Relaxed structures: I41/amd HfSiO4(110) on P42/mnm TiO2(100)

1 cell of HfSiO4(110) on 2 of TiO2(100), with [1-11] along [01-1]; the film is strained by −0.8% and −1.1% in the plane and +1.1% along its normal. The learned potential PET-MAD placed the film on the substrate, for up to three pairs of terminations. DFT then relaxed up to 6 Å on each side of the interface, with the rest of the substrate held and the rest of the film rigid, and the same atoms of each slab alone.

The interface (8 Hf, 64 O, 8 Si and 16 Ti atoms), relaxed in r2SCAN+rVV10:
96
Lattice="2.9574 4.5875 0 -2.9574 4.5875 0 0 0 50.4" pbc="T T F"
O -0.002 1.715 6.823
O -0.002 6.302 6.823
Ti -1.482 6.798 7.798
Ti 1.475 6.798 7.798
O 0.003 3.413 8.58
O 0.003 8 8.58
O -1.478 5.592 9.166
O 1.48 5.592 9.166
Ti -0.01 4.555 10.04
Ti -0.01 9.142 10.04
O -1.479 3.74 10.935
O 1.478 3.74 10.935
O 0.001 1.45 11.449
O 0.001 6.037 11.449
Ti -1.479 2.294 12.353
Ti 1.479 2.294 12.353
O 0 3.192 13.251
O 0 7.779 13.251
O -1.479 5.485 13.749
O 1.479 5.485 13.749
Ti 0 0 14.647
Ti 0 4.588 14.647
O -1.479 3.689 15.545
O 1.479 3.689 15.545
O 0 1.396 16.043
O 0 5.983 16.043
Ti -1.479 2.294 16.941
Ti 1.479 2.294 16.941
O 0 3.192 17.839
O 0 7.779 17.839
O -1.479 5.485 18.336
O 1.479 5.485 18.336
Ti 0 0 19.234
Ti 0 4.588 19.234
O -1.482 3.686 20.126
O 1.482 3.725 20.162
O 0.037 1.439 20.572
O -0.038 5.98 20.649
Ti 1.515 6.768 21.488
Ti 1.538 2.392 21.561
O -0.026 3.184 22.427
O 0.013 7.684 22.526
O 1.583 5.303 22.702
O -1.664 5.563 22.978
Ti -0.223 4.648 23.586
Ti 2.762 4.622 24.043
O -1.374 3.758 24.702
O 0.896 5.203 24.949
O -0.655 7.665 25.221
O 0.165 1.442 25.334
Si 1.236 2.321 26.183
Hf 1.229 6.863 26.176
O 0.162 3.172 27.03
O -0.667 6.078 27.074
O -2.149 3.759 27.645
O 1.641 5.471 27.708
Hf -0.252 4.6 28.533
Si 2.709 4.593 28.541
O 1.643 3.727 29.396
O -2.137 5.436 29.412
O -0.671 3.156 30.013
O 0.168 6.023 30.028
Hf 1.23 2.3 30.888
Si 1.23 6.888 30.888
O -0.644 1.479 31.764
O 0.145 7.703 31.767
O 0.834 3.773 32.35
O -1.335 5.409 32.348
Si -0.251 4.592 33.226
Hf 2.708 4.595 33.227
O -1.298 3.715 34.091
O 0.796 5.474 34.088
O 0.183 1.422 34.713
O -0.681 7.767 34.716
Si 1.23 2.3 35.578
Hf 1.23 6.887 35.578
O 0.145 3.116 36.458
O -0.644 6.066 36.454
O -2.123 3.773 37.04
O 1.622 5.409 37.038
Hf -0.25 4.595 37.916
Si 2.707 4.592 37.916
O 1.648 3.738 38.788
O -2.15 5.45 38.787
O -0.664 3.15 39.394
O 0.164 6.04 39.394
Hf 1.229 2.302 40.287
Si 1.229 6.888 40.251
O -0.664 1.424 41.106
O 0.165 7.767 41.104
O 0.727 3.643 41.812
O -1.227 5.552 41.819
Hf 2.709 4.595 42.516
Si -0.249 4.594 42.782
O -1.551 3.987 43.573
O 1.053 5.194 43.577

The strained slab of I41/amd HfSiO4(110) alone (8 Hf, 32 O and 8 Si atoms), relaxed in r2SCAN+rVV10:
48
Lattice="2.9574 4.5875 0 -2.9574 4.5875 0 0 0 32" pbc="T T F"
O -0.066 1.693 6.842
O -0.428 7.522 6.841
Si 1.232 2.314 7.625
Hf 1.231 6.902 7.881
O 0.25 3.269 8.587
O -0.745 5.948 8.588
O -2.136 3.732 9.3
O 1.641 5.484 9.3
Hf -0.247 4.608 10.121
Si 2.71 4.608 10.151
O 1.647 3.754 11.008
O -2.142 5.463 11.007
O -0.667 3.171 11.614
O 0.172 6.046 11.613
Hf 1.232 2.314 12.486
Si 1.231 6.902 12.486
O -0.642 1.493 13.362
O 0.146 7.718 13.366
O 0.836 3.787 13.948
O -1.334 5.423 13.946
Si -0.249 4.606 14.824
Hf 2.709 4.609 14.825
O -1.296 3.729 15.689
O 0.798 5.488 15.686
O 0.185 1.436 16.311
O -0.679 7.782 16.314
Si 1.231 2.314 17.177
Hf 1.232 6.902 17.177
O 0.146 3.13 18.056
O -0.642 6.081 18.052
O -2.122 3.787 18.638
O 1.624 5.423 18.636
Hf -0.248 4.609 19.515
Si 2.708 4.606 19.514
O 1.65 3.752 20.387
O -2.149 5.465 20.385
O -0.662 3.164 20.992
O 0.166 6.054 20.992
Si 1.231 6.902 21.849
Hf 1.231 2.316 21.885
O -0.662 1.438 22.704
O 0.166 7.781 22.702
O 0.729 3.657 23.41
O -1.225 5.566 23.417
Hf 2.711 4.609 24.113
Si -0.248 4.608 24.38
O -1.55 4.002 25.171
O 1.055 5.208 25.175
